Relaxed crystal structures

TiZn (Pm-3m), relaxed in PBEsol:
{"group": "Pm-3m", "cell": {"a": 3.1}, "sites": [["Ti", "1a", 0, 0, 0], ["Zn", "1b", 0.5, 0.5, 0.5]]}

TiIn (P4/mmm), relaxed in PBEsol:
{"group": "P4/mmm", "cell": {"a": 2.959, "c": 4.208}, "sites": [["Ti", "1a", 0, 0, 0], ["In", "1d", 0.5, 0.5, 0.5]]}

Ti2AuIn (I4/mmm), relaxed in PBEsol:
{"group": "I4/mmm", "cell": {"a": 4.087, "c": 8.266}, "sites": [["Ti", "4d", 0, 0.5, 0.25], ["Au", "2a", 0, 0, 0], ["In", "2b", 0, 0, 0.5]]}

Ti2PdIn (I4/mmm), relaxed in PBEsol:
{"group": "I4/mmm", "cell": {"a": 3.978, "c": 8.399}, "sites": [["Ti", "4d", 0, 0.5, 0.25], ["Pd", "2a", 0, 0, 0], ["In", "2b", 0, 0, 0.5]]}
